Relaxed structures from a DFT study of these cases:
- RuO4 adsorbed on a full inhibitor layer of (dimethylamino)dimethyl(octyl)silane (bound by SiMe2(nOct)(NMe2) + H* → SiC10H23* + C2H7N; 0.7 per nm²) on methylated amorphous SiO2 (a model of SiOCH), with 2.8 Si-CH3 and 1.4 OH per nm²
- the reaction [C10H22Si]H* + RuO4 → [C10H22Si]ORuO2(OH)* at a full inhibitor layer of (dimethylamino)dimethyl(octyl)silane (bound by SiMe2(nOct)(NMe2) + H* → SiC10H23* + C2H7N; 0.7 per nm²) on methylated amorphous SiO2 (a model of SiOCH), with 2.8 Si-CH3 and 1.4 OH per nm²
- the reaction C-H* + RuO4 → C-(RuO4·H)* at a full inhibitor layer of (dimethylamino)dimethyl(octyl)silane (bound by SiMe2(nOct)(NMe2) + H* → SiC10H23* + C2H7N; 0.7 per nm²) on methylated amorphous SiO2 (a model of SiOCH), with 2.8 Si-CH3 and 1.4 OH per nm²

They can include metastable forms and reference structures, such as a clean host or a free molecule. Learned potentials proposed many of the starting structures, and made any amorphous part.

A slab (C14H42O60RuSi30), relaxed in r2SCAN+rVV10 with the first 34 atoms held:
147
Lattice="12.0481 0 0 -0.1842 12.0409 0 0 0 27.5" pbc="T T F"
H 6.495 8.504 6
H 1.397 2.37 6.221
H 5.891 4.253 6.189
H 11.44 11.547 6.235
O 0.269 11.591 6.618
O 0.771 2.226 6.933
O 8.161 3.645 7.092
H 10.633 4.226 7.212
Si 6.606 3.958 7.436
Si 6.571 8.685 7.449
Si 0.771 0.764 7.654
O 7.192 10.182 7.743
H 2.94 4.14 7.884
Si 9.444 3.98 8.027
O 5.941 2.668 8.148
O 7.549 7.546 8.092
O 5.076 8.57 8.086
O 2.237 0.405 8.21
O 6.488 5.182 8.481
O 9.145 0.083 8.704
O 11.695 0.874 8.784
O 9.067 5.368 8.81
O 3.884 10.753 8.875
O 9.703 2.679 8.951
Si 7.654 6.183 8.968
Si 7.948 10.878 9
Si 3.326 0.06 9.347
Si 10.2 1.178 9.301
Si 4.285 9.267 9.312
O 8.806 9.659 9.647
O 2.968 8.441 9.835
O 6.863 11.426 10.101
O 5.329 9.28 10.562
O 2.308 11.819 10.685
Si 3.014 4.297 9.331
O 3.01 5.892 9.466
O 4.472 1.164 9.661
Si 5.364 2.515 9.667
O 4.383 3.747 9.989
O 1.804 3.594 10.152
O 7.306 6.466 10.516
Si 2.852 7.022 10.578
O 6.537 2.63 10.799
O 10.321 1.086 10.904
Si 9.209 9.484 11.212
O 1.409 6.793 11.285
O 11.727 3.258 11.535
O 10.688 10.023 11.492
O 4.14 7.029 11.578
Si 1.298 3.31 11.668
O 9.021 7.971 11.717
Si 7.094 11.467 11.713
Si 10.463 2.336 11.923
O 9.036 3.158 11.862
Si 4.97 8.399 11.917
Si 7.574 2.417 12.028
Si 7.676 7.096 11.95
Si 2.007 0.288 12.137
O 7.923 0.85 12.064
O 8.184 10.358 12.093
O 1.964 1.923 12.217
O 0.32 11.82 12.348
O 6.411 7.968 12.519
O 1.682 4.572 12.643
Si 1.155 6.12 12.745
O 5.863 11.251 12.738
Si 11.426 10.605 12.806
O 3.972 9.239 12.869
O 8.012 5.969 13.032
O 11.689 6.131 13.338
O 0.247 9.352 13.339
O 2.741 11.607 13.264
O 10.752 1.829 13.414
O 7.058 2.773 13.524
H 9.19 3.881 13.738
O 1.93 7.165 13.738
O 10.385 11.255 13.885
Si 3.355 10.269 13.961
Si 1.133 8.461 14.367
Si 5.963 11.252 14.402
Si 10.304 0.718 14.5
O 9.139 4.266 14.624
Si 8.494 5.768 14.575
H 8.278 10.385 14.627
O 8.748 1.018 14.822
H 7.057 9.134 14.825
O 6.197 0.742 14.899
Si 7.355 1.877 14.893
Si 11.304 6.447 14.929
O 2.267 9.487 14.891
O 4.538 10.701 14.949
O 9.715 6.784 14.976
C 7.301 10.173 15.053
H 6.218 5.459 15.359
O 0.08 7.799 15.404
O 3.664 4.224 15.741
H 0.835 4.797 15.749
C 7.07 6.05 15.702
H 6.782 7.103 15.678
O 11.191 0.916 15.811
H 11.247 4.153 15.825
C 11.847 5.047 15.993
H 7.36 10.281 16.139
H 1.956 0.346 16.185
H 1.899 2.086 16.228
C 7.187 2.783 16.476
H 6.273 3.379 16.485
H 4.181 1.39 16.569
H 8.033 3.426 16.699
H 7.288 5.787 16.737
H 10.733 10.051 16.713
H 0.426 10.32 16.78
C 2.059 1.206 16.861
O 3.396 6.677 16.955
H 11.809 5.313 17.051
Ru 3.56 5.023 17.22
Si 11.452 0.359 17.349
H 7.091 2.037 17.268
H 5.604 9.348 17.284
C 11.526 10.559 17.269
H 3.426 11.098 17.341
C 3.49 1.192 17.396
H 5.745 11.908 17.444
C 0.968 1.177 17.947
H 9.066 0.267 17.997
C 3.688 11.901 18.036
H 3.627 1.999 18.13
O 2.233 4.455 18.085
O 4.966 4.745 18.107
H 4.165 9.127 18.241
H 0.78 2.19 18.315
C 5.249 9.252 18.315
H 11.56 10.122 18.271
C 9.955 0.78 18.377
H 9.752 1.853 18.36
H 5.638 7.112 18.383
C 5.171 11.813 18.374
H 1.31 0.6 18.815
H 3.102 11.731 18.948
H 5.637 0.632 18.994
C 5.86 8.014 18.956
H 6.948 8.101 19.021
C 5.577 10.526 19.088
H 6.656 10.554 19.284
H 10.09 0.48 19.419
H 5.481 7.865 19.971
H 5.093 10.483 20.071

A slab (C14H42O60RuSi30), relaxed in r2SCAN+rVV10 with the first 34 atoms held:
147
Lattice="12.0481 0 0 -0.1842 12.0409 0 0 0 27.5" pbc="T T F"
H 6.495 8.504 6
H 1.397 2.37 6.221
H 5.891 4.253 6.189
H 11.44 11.547 6.235
O 0.269 11.591 6.618
O 0.771 2.226 6.933
O 8.161 3.645 7.092
H 10.633 4.226 7.212
Si 6.606 3.958 7.436
Si 6.571 8.685 7.449
Si 0.771 0.764 7.654
O 7.192 10.182 7.743
H 2.94 4.14 7.884
Si 9.444 3.98 8.027
O 5.941 2.668 8.148
O 7.549 7.546 8.092
O 5.076 8.57 8.086
O 2.237 0.405 8.21
O 6.488 5.182 8.481
O 9.145 0.083 8.704
O 11.695 0.874 8.784
O 9.067 5.368 8.81
O 3.884 10.753 8.875
O 9.703 2.679 8.951
Si 7.654 6.183 8.968
Si 7.948 10.878 9
Si 3.326 0.06 9.347
Si 10.2 1.178 9.301
Si 4.285 9.267 9.312
O 8.806 9.659 9.647
O 2.968 8.441 9.835
O 6.863 11.426 10.101
O 5.329 9.28 10.562
O 2.308 11.819 10.685
Si 3.019 4.3 9.33
O 3.025 5.895 9.463
O 4.474 1.163 9.662
Si 5.368 2.513 9.67
O 4.385 3.743 9.991
O 1.803 3.609 10.152
O 7.307 6.466 10.515
Si 2.848 7.022 10.576
O 6.538 2.625 10.811
O 10.321 1.084 10.904
Si 9.203 9.488 11.212
O 1.397 6.782 11.268
O 11.726 3.253 11.534
O 10.676 10.048 11.473
O 4.129 7.032 11.585
Si 1.296 3.317 11.665
O 9.028 7.973 11.715
Si 7.089 11.465 11.716
Si 10.469 2.327 11.931
O 9.042 3.15 11.878
Si 7.685 7.093 11.947
Si 4.972 8.397 11.917
Si 7.579 2.408 12.04
Si 2.007 0.301 12.131
O 7.934 0.843 12.065
O 8.169 10.346 12.099
O 1.976 1.935 12.211
O 0.313 11.85 12.329
O 6.412 7.954 12.515
O 1.666 4.578 12.647
Si 1.133 6.124 12.734
O 5.861 11.271 12.749
Si 11.432 10.623 12.778
O 3.986 9.248 12.87
O 8.039 5.963 13.017
O 11.668 6.14 13.335
O 0.277 9.37 13.266
O 2.737 11.617 13.257
O 10.771 1.818 13.42
O 7.072 2.752 13.543
H 9.213 3.875 13.732
O 1.912 7.176 13.713
O 10.404 11.246 13.883
Si 3.355 10.281 13.952
Si 1.128 8.485 14.323
Si 5.963 11.243 14.415
Si 10.335 0.704 14.51
O 9.18 4.268 14.614
Si 8.497 5.754 14.567
H 7.063 9.106 14.686
O 8.782 1.009 14.838
H 8.272 10.382 14.763
O 6.232 0.721 14.944
Si 7.384 1.859 14.912
Si 11.295 6.481 14.924
O 2.262 9.494 14.867
O 9.696 6.789 15.004
O 4.524 10.717 14.952
C 7.26 10.113 15.056
H 6.199 5.399 15.256
H 3.202 4.324 15.435
O 0.045 7.864 15.353
C 7.027 6 15.638
H 6.718 7.047 15.609
H 4.022 6.647 15.712
O 11.236 0.868 15.821
H 0.872 4.916 15.842
H 11.296 4.211 15.855
C 11.863 5.125 16.025
H 7.199 10.091 16.147
C 3.517 4.672 16.421
H 2.428 6.519 16.411
C 7.247 2.768 16.498
C 3.463 6.188 16.536
H 6.296 3.296 16.564
H 4.532 4.306 16.592
H 8.056 3.472 16.669
H 7.198 5.724 16.678
H 0.542 10.299 16.938
H 11.765 5.413 17.075
H 4.365 8.703 17.126
H 2.876 4.196 17.168
H 7.257 2.02 17.295
H 1.869 8.325 17.284
H 9.908 10.534 17.327
H 2.938 10.659 17.33
H 1.571 0.661 17.376
Si 11.193 0.701 17.473
H 8.71 11.805 17.584
O 8.127 8.185 17.731
H 9.899 2.802 17.792
C 4.009 6.71 17.86
C 0.873 10.668 17.917
C 9.707 11.462 17.87
C 0.841 0.138 18.009
H 5.059 6.405 17.953
O 10.853 7.907 18.014
C 3.899 8.227 17.999
H 11.616 3.047 18.111
O 9.23 5.687 18.094
C 2.46 8.715 18.117
C 2.318 10.231 18.126
C 10.786 2.348 18.237
Ru 9.352 7.321 18.496
H 0.233 10.161 18.65
H 3.476 6.226 18.689
H 4.469 8.563 18.873
H 9.687 11.229 18.939
H 1.035 0.481 19.032
H 2.005 8.296 19.024
H 2.698 10.643 19.07
H 10.604 2.238 19.309
O 9.196 7.497 20.162

A slab (C14H42O60RuSi30), relaxed in r2SCAN+rVV10 with the first 34 atoms held:
147
Lattice="12.0481 0 0 -0.1842 12.0409 0 0 0 27.5" pbc="T T F"
H 6.495 8.504 6
H 1.397 2.37 6.221
H 5.891 4.253 6.189
H 11.44 11.547 6.235
O 0.269 11.591 6.618
O 0.771 2.226 6.933
O 8.161 3.645 7.092
H 10.633 4.226 7.212
Si 6.606 3.958 7.436
Si 6.571 8.685 7.449
Si 0.771 0.764 7.654
O 7.192 10.182 7.743
H 2.94 4.14 7.884
Si 9.444 3.98 8.027
O 5.941 2.668 8.148
O 7.549 7.546 8.092
O 5.076 8.57 8.086
O 2.237 0.405 8.21
O 6.488 5.182 8.481
O 9.145 0.083 8.704
O 11.695 0.874 8.784
O 9.067 5.368 8.81
O 3.884 10.753 8.875
O 9.703 2.679 8.951
Si 7.654 6.183 8.968
Si 7.948 10.878 9
Si 3.326 0.06 9.347
Si 10.2 1.178 9.301
Si 4.285 9.267 9.312
O 8.806 9.659 9.647
O 2.968 8.441 9.835
O 6.863 11.426 10.101
O 5.329 9.28 10.562
O 2.308 11.819 10.685
Si 3.018 4.3 9.33
O 3.022 5.895 9.464
O 4.474 1.163 9.662
Si 5.368 2.513 9.67
O 4.385 3.744 9.991
O 1.803 3.607 10.152
O 7.308 6.466 10.515
Si 2.848 7.022 10.577
O 6.537 2.625 10.811
O 10.321 1.084 10.904
Si 9.203 9.488 11.212
O 1.399 6.783 11.27
O 11.726 3.253 11.534
O 10.677 10.048 11.475
O 4.131 7.032 11.584
Si 1.296 3.317 11.665
O 9.028 7.973 11.715
Si 7.089 11.465 11.716
Si 10.469 2.327 11.93
O 9.042 3.15 11.876
Si 7.686 7.094 11.947
Si 4.972 8.397 11.917
Si 7.578 2.409 12.039
Si 2.007 0.3 12.131
O 7.933 0.844 12.065
O 8.17 10.347 12.098
O 1.976 1.935 12.212
O 0.313 11.85 12.33
O 6.413 7.955 12.516
O 1.666 4.578 12.647
Si 1.135 6.125 12.737
O 5.861 11.269 12.748
Si 11.432 10.622 12.781
O 3.985 9.247 12.87
O 8.04 5.963 13.018
O 11.67 6.141 13.337
O 0.277 9.369 13.269
O 2.737 11.617 13.256
O 10.769 1.818 13.42
O 7.072 2.755 13.542
H 9.215 3.872 13.733
O 1.914 7.175 13.718
O 10.405 11.246 13.886
Si 3.355 10.281 13.952
Si 1.128 8.484 14.326
Si 5.962 11.244 14.414
Si 10.332 0.705 14.511
O 9.185 4.269 14.614
Si 8.499 5.753 14.567
H 7.055 9.105 14.705
O 8.778 1.008 14.837
H 8.271 10.377 14.752
O 6.228 0.723 14.939
Si 7.381 1.86 14.91
Si 11.296 6.481 14.926
O 2.263 9.494 14.869
O 9.697 6.789 15.006
O 4.524 10.717 14.952
C 7.26 10.118 15.058
H 6.207 5.381 15.266
O 0.047 7.864 15.357
H 3.204 4.296 15.556
C 7.029 5.995 15.639
H 6.709 7.038 15.601
H 4.027 6.626 15.73
O 11.23 0.876 15.823
H 11.331 4.199 15.828
H 0.886 4.95 15.873
C 11.867 5.126 16.026
H 7.21 10.113 16.149
C 7.242 2.769 16.496
C 3.525 4.683 16.526
H 2.445 6.535 16.463
H 6.285 3.286 16.563
C 3.48 6.203 16.581
H 8.044 3.481 16.663
H 4.538 4.319 16.709
H 7.205 5.731 16.682
H 0.551 10.326 16.946
H 11.728 5.397 17.075
H 4.368 8.743 17.073
H 7.261 2.021 17.293
H 2.883 4.243 17.294
H 1.884 8.357 17.313
H 9.926 10.539 17.327
H 2.945 10.702 17.299
H 1.566 0.699 17.368
Si 11.19 0.714 17.475
H 8.716 11.796 17.603
O 8.13 8.201 17.724
H 9.876 2.804 17.789
C 4.054 6.769 17.875
C 0.891 10.703 17.919
C 9.72 11.461 17.878
C 0.845 0.172 18.007
H 5.108 6.474 17.95
O 10.858 7.937 18.009
C 3.934 8.288 17.973
H 11.589 3.066 18.111
O 9.245 5.713 18.113
C 2.495 8.766 18.122
C 2.342 10.281 18.111
C 10.766 2.359 18.236
Ru 9.359 7.352 18.498
H 3.545 6.306 18.731
H 0.265 10.194 18.661
H 4.527 8.654 18.819
H 9.713 11.222 18.945
H 1.042 0.52 19.028
H 2.07 8.36 19.049
H 2.734 10.709 19.042
H 10.584 2.248 19.308
O 9.204 7.545 20.163

A slab (C14H42O56Si30), relaxed in r2SCAN+rVV10 with the first 34 atoms held:
142
Lattice="12.0481 0 0 -0.1842 12.0409 0 0 0 27.5" pbc="T T F"
H 6.495 8.504 6
H 1.397 2.37 6.221
H 5.891 4.253 6.189
H 11.44 11.547 6.235
O 0.269 11.591 6.618
O 0.771 2.226 6.933
O 8.161 3.645 7.092
H 10.633 4.226 7.212
Si 6.606 3.958 7.436
Si 6.571 8.685 7.449
Si 0.771 0.764 7.654
O 7.192 10.182 7.743
H 2.94 4.14 7.884
Si 9.444 3.98 8.027
O 5.941 2.668 8.148
O 7.549 7.546 8.092
O 5.076 8.57 8.086
O 2.237 0.405 8.21
O 6.488 5.182 8.481
O 9.145 0.083 8.704
O 11.695 0.874 8.784
O 9.067 5.368 8.81
O 3.884 10.753 8.875
O 9.703 2.679 8.951
Si 7.654 6.183 8.968
Si 7.948 10.878 9
Si 3.326 0.06 9.347
Si 10.2 1.178 9.301
Si 4.285 9.267 9.312
O 8.806 9.659 9.647
O 2.968 8.441 9.835
O 6.863 11.426 10.101
O 5.329 9.28 10.562
O 2.308 11.819 10.685
Si 3.021 4.299 9.329
O 3.031 5.894 9.461
O 4.475 1.161 9.662
Si 5.37 2.512 9.671
O 4.385 3.741 9.992
O 1.803 3.609 10.15
O 7.301 6.465 10.515
Si 2.851 7.021 10.573
O 6.539 2.623 10.812
O 10.325 1.087 10.904
Si 9.198 9.48 11.213
O 1.402 6.779 11.265
O 11.728 3.259 11.539
O 10.673 10.035 11.475
O 4.129 7.034 11.586
Si 1.299 3.318 11.664
O 9.017 7.966 11.72
Si 7.091 11.465 11.716
Si 10.472 2.329 11.932
O 9.043 3.152 11.882
Si 4.965 8.402 11.917
Si 7.581 2.406 12.04
Si 7.669 7.092 11.95
Si 2.004 0.3 12.13
O 7.94 0.842 12.061
O 8.167 10.343 12.099
O 1.972 1.934 12.209
O 0.311 11.843 12.323
O 6.404 7.965 12.517
O 1.683 4.576 12.644
Si 1.148 6.122 12.733
Si 11.432 10.616 12.776
O 5.864 11.275 12.75
O 3.978 9.256 12.865
O 7.987 5.96 13.032
O 11.686 6.133 13.332
O 0.279 9.366 13.267
O 2.732 11.623 13.26
O 10.775 1.817 13.42
O 7.071 2.744 13.544
H 9.215 3.894 13.728
O 1.922 7.179 13.71
O 10.405 11.242 13.88
Si 3.352 10.286 13.952
Si 1.132 8.483 14.324
Si 5.964 11.242 14.417
Si 10.34 0.701 14.508
O 9.164 4.279 14.614
Si 8.496 5.772 14.568
H 7.059 9.104 14.672
O 8.787 1.004 14.836
H 8.271 10.377 14.761
Si 7.389 1.855 14.912
Si 11.291 6.488 14.911
O 9.701 6.817 14.937
O 2.262 9.497 14.869
O 6.236 0.718 14.953
O 4.523 10.717 14.951
C 7.258 10.107 15.053
H 3.17 4.307 15.366
O 0.054 7.859 15.357
H 6.246 5.432 15.463
C 7.109 6.039 15.74
H 4.04 6.614 15.681
H 6.804 7.088 15.714
O 11.243 0.864 15.817
H 11.287 4.209 15.821
H 0.838 4.956 15.936
C 11.814 5.136 16.039
H 7.197 10.079 16.144
H 2.433 6.499 16.349
C 3.496 4.638 16.355
C 7.266 2.764 16.501
H 4.506 4.255 16.514
C 3.46 6.153 16.489
H 6.33 3.317 16.571
H 8.094 3.445 16.667
H 7.387 5.801 16.767
H 0.553 10.28 16.903
H 2.853 4.16 17.1
H 11.626 5.416 17.078
H 4.362 8.651 17.118
H 7.259 2.014 17.296
H 1.862 8.282 17.261
H 2.947 10.612 17.32
H 1.598 0.624 17.361
H 9.854 10.572 17.396
Si 11.221 0.707 17.47
H 8.713 11.903 17.606
H 9.991 2.843 17.8
C 3.986 6.653 17.83
H 5.029 6.335 17.941
C 0.877 10.635 17.889
C 9.695 11.527 17.904
C 0.861 0.107 17.991
C 3.887 8.17 17.983
H 11.721 3.049 18.081
C 2.451 8.668 18.097
C 2.317 10.186 18.109
C 10.878 2.372 18.23
H 3.431 6.166 18.643
H 0.225 10.13 18.612
H 4.453 8.493 18.864
H 1.062 0.44 19.017
H 1.991 8.25 19.002
H 9.666 11.331 18.979
H 2.691 10.591 19.057
H 10.716 2.272 19.306

A slab (C14H42O56Si30), relaxed in r2SCAN+rVV10 with the first 34 atoms held:
142
Lattice="12.0481 0 0 -0.1842 12.0409 0 0 0 27.5" pbc="T T F"
H 6.495 8.504 6
H 1.397 2.37 6.221
H 5.891 4.253 6.189
H 11.44 11.547 6.235
O 0.269 11.591 6.618
O 0.771 2.226 6.933
O 8.161 3.645 7.092
H 10.633 4.226 7.212
Si 6.606 3.958 7.436
Si 6.571 8.685 7.449
Si 0.771 0.764 7.654
O 7.192 10.182 7.743
H 2.94 4.14 7.884
Si 9.444 3.98 8.027
O 5.941 2.668 8.148
O 7.549 7.546 8.092
O 5.076 8.57 8.086
O 2.237 0.405 8.21
O 6.488 5.182 8.481
O 9.145 0.083 8.704
O 11.695 0.874 8.784
O 9.067 5.368 8.81
O 3.884 10.753 8.875
O 9.703 2.679 8.951
Si 7.654 6.183 8.968
Si 7.948 10.878 9
Si 3.326 0.06 9.347
Si 10.2 1.178 9.301
Si 4.285 9.267 9.312
O 8.806 9.659 9.647
O 2.968 8.441 9.835
O 6.863 11.426 10.101
O 5.329 9.28 10.562
O 2.308 11.819 10.685
Si 3.021 4.298 9.33
O 3.03 5.894 9.46
O 4.475 1.162 9.662
Si 5.37 2.512 9.671
O 4.386 3.741 9.992
O 1.804 3.607 10.15
O 7.302 6.466 10.514
Si 2.851 7.021 10.573
O 6.539 2.623 10.812
O 10.323 1.087 10.904
Si 9.199 9.48 11.213
O 1.402 6.778 11.265
O 11.728 3.257 11.538
O 10.675 10.035 11.477
O 4.13 7.033 11.585
Si 1.299 3.316 11.665
O 9.018 7.966 11.72
Si 7.091 11.464 11.716
Si 10.471 2.329 11.932
O 9.042 3.151 11.881
Si 4.966 8.401 11.917
Si 7.58 2.407 12.041
Si 7.67 7.093 11.95
Si 2.004 0.298 12.131
O 7.937 0.842 12.063
O 8.169 10.344 12.098
O 1.972 1.932 12.211
O 0.312 11.842 12.325
O 6.405 7.966 12.517
O 1.682 4.575 12.644
Si 1.148 6.122 12.733
O 5.863 11.27 12.75
Si 11.431 10.615 12.779
O 3.977 9.253 12.865
O 7.987 5.959 13.031
O 11.686 6.132 13.33
O 0.276 9.365 13.273
O 2.733 11.62 13.261
O 10.773 1.817 13.421
O 7.071 2.746 13.544
H 9.211 3.891 13.733
O 1.922 7.177 13.711
O 10.404 11.243 13.882
Si 3.351 10.283 13.953
Si 1.131 8.48 14.326
Si 5.963 11.24 14.416
Si 10.338 0.702 14.51
O 9.164 4.28 14.617
Si 8.495 5.773 14.568
H 7.054 9.101 14.691
O 8.784 1.005 14.837
H 8.27 10.37 14.752
O 6.234 0.717 14.949
Si 7.385 1.854 14.912
Si 11.29 6.484 14.91
O 9.701 6.818 14.934
O 2.261 9.496 14.871
O 4.524 10.714 14.951
C 7.26 10.109 15.055
H 3.172 4.316 15.377
O 0.055 7.854 15.36
H 6.247 5.428 15.466
C 7.108 6.041 15.738
H 4.043 6.625 15.68
H 6.797 7.088 15.706
O 11.241 0.87 15.818
H 11.339 4.182 15.76
H 0.844 5 15.991
C 11.809 5.126 16.031
H 7.209 10.096 16.147
C 3.502 4.651 16.364
H 2.439 6.513 16.354
C 7.258 2.761 16.501
H 4.512 4.268 16.522
C 3.467 6.167 16.492
H 6.313 3.299 16.574
H 8.075 3.456 16.664
H 7.388 5.812 16.767
H 0.55 10.285 16.908
H 2.861 4.177 17.113
H 11.544 5.365 17.064
H 4.36 8.67 17.113
H 7.266 2.011 17.296
H 1.863 8.292 17.266
H 2.943 10.627 17.328
H 1.591 0.63 17.365
H 9.849 10.58 17.414
Si 11.217 0.716 17.471
H 8.707 11.915 17.599
H 10.002 2.862 17.789
C 3.998 6.671 17.829
H 5.043 6.359 17.935
C 0.873 10.641 17.894
C 9.687 11.542 17.909
C 0.855 0.113 17.994
C 3.892 8.188 17.981
H 11.732 3.053 18.083
C 2.453 8.679 18.101
C 2.314 10.196 18.115
C 10.881 2.384 18.227
H 3.449 6.183 18.645
H 0.221 10.136 18.616
H 4.46 8.515 18.859
H 1.055 0.448 19.019
H 1.999 8.258 19.007
H 9.649 11.358 18.985
H 2.685 10.602 19.064
H 10.71 2.288 19.302

A slab (C14H42O60RuSi30), relaxed in r2SCAN+rVV10 with the first 34 atoms held:
147
Lattice="12.0481 0 0 -0.1842 12.0409 0 0 0 27.5" pbc="T T F"
H 6.495 8.504 6
H 1.397 2.37 6.221
H 5.891 4.253 6.189
H 11.44 11.547 6.235
O 0.269 11.591 6.618
O 0.771 2.226 6.933
O 8.161 3.645 7.092
H 10.633 4.226 7.212
Si 6.606 3.958 7.436
Si 6.571 8.685 7.449
Si 0.771 0.764 7.654
O 7.192 10.182 7.743
H 2.94 4.14 7.884
Si 9.444 3.98 8.027
O 5.941 2.668 8.148
O 7.549 7.546 8.092
O 5.076 8.57 8.086
O 2.237 0.405 8.21
O 6.488 5.182 8.481
O 9.145 0.083 8.704
O 11.695 0.874 8.784
O 9.067 5.368 8.81
O 3.884 10.753 8.875
O 9.703 2.679 8.951
Si 7.654 6.183 8.968
Si 7.948 10.878 9
Si 3.326 0.06 9.347
Si 10.2 1.178 9.301
Si 4.285 9.267 9.312
O 8.806 9.659 9.647
O 2.968 8.441 9.835
O 6.863 11.426 10.101
O 5.329 9.28 10.562
O 2.308 11.819 10.685
Si 3.022 4.297 9.331
O 3.018 5.892 9.472
O 4.475 1.164 9.663
Si 5.374 2.512 9.675
O 4.39 3.744 9.991
O 1.807 3.599 10.152
O 7.284 6.476 10.505
Si 2.849 7.024 10.581
O 6.541 2.626 10.821
O 10.333 1.085 10.903
Si 9.197 9.474 11.212
O 1.406 6.781 11.291
O 11.734 3.261 11.547
O 10.678 10.015 11.472
O 4.128 7.039 11.591
Si 1.304 3.31 11.666
O 9.009 7.958 11.717
Si 7.095 11.467 11.718
Si 10.48 2.322 11.937
O 9.056 3.15 11.877
Si 7.654 7.094 11.942
Si 4.964 8.409 11.92
Si 7.591 2.409 12.046
Si 2.006 0.293 12.132
O 7.946 0.844 12.058
O 8.174 10.344 12.097
O 1.969 1.926 12.214
O 0.32 11.819 12.324
O 6.403 7.978 12.519
O 1.703 4.565 12.648
Si 1.173 6.108 12.755
Si 11.433 10.597 12.774
O 5.873 11.278 12.759
O 3.976 9.262 12.867
O 7.944 5.939 13.005
O 0.273 9.336 13.265
O 2.741 11.628 13.263
O 10.791 1.8 13.419
O 11.715 6.083 13.377
O 7.109 2.75 13.558
H 9.243 3.952 13.689
O 1.931 7.171 13.735
O 10.411 11.222 13.877
Si 3.362 10.296 13.956
Si 1.145 8.484 14.326
Si 5.979 11.248 14.428
Si 10.365 0.683 14.514
Si 8.477 5.799 14.541
O 9.246 4.354 14.57
H 7.06 9.102 14.689
O 8.813 0.988 14.841
O 9.646 6.928 14.818
H 8.279 10.367 14.766
Si 7.424 1.852 14.926
Si 11.212 6.54 14.881
O 2.265 9.505 14.866
O 6.261 0.725 14.962
O 4.532 10.728 14.954
C 7.266 10.106 15.063
H 2.913 4.109 15.402
H 6.247 5.393 15.43
O 0.05 7.856 15.361
H 3.957 6.366 15.619
C 7.091 6.023 15.716
H 6.758 7.064 15.696
O 11.292 0.836 15.804
H 11.533 4.242 15.777
C 11.485 5.244 16.218
H 7.213 10.08 16.155
H 2.37 6.356 16.335
C 3.325 4.438 16.359
C 7.353 2.782 16.503
H 4.32 3.997 16.457
C 3.381 5.957 16.458
H 6.429 3.35 16.603
H 8.199 3.452 16.631
H 7.375 5.795 16.742
H 0.369 5.397 16.773
H 0.633 10.153 16.9
H 4.429 8.436 17.019
O 10.348 5.204 17.1
H 1.718 0.494 17.206
H 2.708 4.015 17.157
H 1.937 8.192 17.173
H 7.367 2.04 17.307
H 3.063 10.487 17.264
H 11.853 7.423 17.402
H 9.996 10.475 17.395
Si 11.346 0.627 17.458
H 8.851 11.801 17.63
C 3.972 6.464 17.769
C 1.01 0.019 17.897
H 10.12 2.746 17.886
H 5.004 6.105 17.855
C 3.944 7.988 17.897
C 0.996 10.54 17.86
C 9.842 11.43 17.905
C 2.53 8.543 18.023
H 11.858 2.965 18.074
C 2.433 10.064 18.054
C 11.031 2.274 18.258
O 11.462 7.479 18.29
O 8.638 7.08 18.463
H 3.423 6.02 18.61
Ru 10.089 6.249 18.634
H 0.357 10.076 18.619
H 4.535 8.296 18.766
H 1.271 0.396 18.894
H 2.048 8.124 18.914
H 2.825 10.448 19.003
H 9.833 11.228 18.979
H 10.936 2.168 19.342
O 10.547 5.281 19.925
